Relaxed structures: In0.75Ga0.25As0.4375P0.5625/In0.5Al0.5As0.75P0.25 on InP(001)

Each layer is strained to the substrate's lattice, and an alloy is one quasirandom cell.

A superlattice of the two layers (Al12As30Ga6In30P18), relaxed in r2SCAN:
96
Lattice="8.3226 0 0 0 8.3226 0 0 0 34.7389" pbc="T T T"
In 8.313 8.26 0.74
In 4.213 4.205 0.768
In 8.262 4.224 0.78
In 4.165 8.284 0.81
As 2.08 4.234 2.287
P 6.233 4.273 2.301
As 2.05 8.243 2.353
As 6.267 8.222 2.359
In 6.266 2.156 3.73
Ga 2.104 6.21 3.733
Ga 6.213 6.171 3.712
In 2.042 2.105 3.826
P 4.169 6.214 4.987
As 8.309 6.129 5.091
P 4.192 2.09 5.176
P 8.275 2.2 5.296
In 4.227 8.261 6.516
In 4.177 4.206 6.57
Ga 8.296 4.178 6.63
In 8.251 8.307 6.583
P 1.991 4.169 7.922
As 2.1 0.003 8.012
P 6.319 4.262 8.012
P 6.217 8.215 8.1
In 6.226 2.099 9.437
Ga 6.22 6.216 9.407
In 2.098 2.157 9.482
In 2.101 6.177 9.465
P 4.282 6.197 10.801
P 4.177 2.116 10.942
As 8.207 6.231 10.862
As 8.309 2.09 11.023
In 4.193 8.274 12.299
In 4.234 4.204 12.397
In 8.257 4.224 12.518
In 8.305 8.258 12.496
P 6.205 4.246 13.999
As 2.121 4.262 13.952
As 2.154 8.213 13.955
As 6.177 8.237 13.999
In 2.118 2.08 15.42
In 6.209 2.129 15.425
Ga 2.177 6.23 15.403
Ga 6.162 6.185 15.355
As 8.307 6.242 16.634
P 0.001 2.068 16.83
P 4.193 6.149 16.753
P 4.165 2.168 16.94
Al 4.179 4.2 18.172
In 8.312 4.173 18.237
In 4.217 8.273 18.241
In 8.264 8.298 18.261
As 2.209 4.271 19.635
As 6.118 4.174 19.691
As 2.086 8.228 19.751
P 6.233 8.319 19.813
Al 6.201 2.069 21.049
Al 6.213 6.261 21.048
Al 2.122 6.215 21.118
In 2.14 2.121 21.151
As 8.303 6.136 22.368
As 8.191 2.185 22.477
As 4.196 6.251 22.49
As 4.319 2.074 22.63
Al 4.255 4.209 23.897
Al 8.233 4.198 23.874
Al 4.251 8.276 23.922
In 8.25 8.287 23.883
As 2.076 4.178 25.111
P 6.251 4.29 25.24
As 2.186 8.313 25.236
P 6.143 8.205 25.354
In 6.207 2.117 26.645
In 2.122 2.121 26.725
Al 6.254 6.215 26.683
In 2.072 6.208 26.77
P 8.185 6.245 28.072
As 8.299 2.073 28.185
As 4.301 6.128 28.193
As 4.193 2.191 28.311
In 8.256 4.234 29.638
Al 4.214 4.198 29.705
In 8.228 8.245 29.659
In 4.239 8.287 29.7
As 2.158 4.284 31.052
As 2.062 8.217 31.138
As 6.152 4.163 31.223
P 6.247 8.321 31.277
In 2.076 2.112 32.543
Al 2.095 6.228 32.541
Al 6.22 6.283 32.534
Al 6.233 2.04 32.555
As 8.317 6.224 33.837
As 4.159 6.259 33.889
As 4.257 2.069 34.005
As 8.215 2.094 33.998
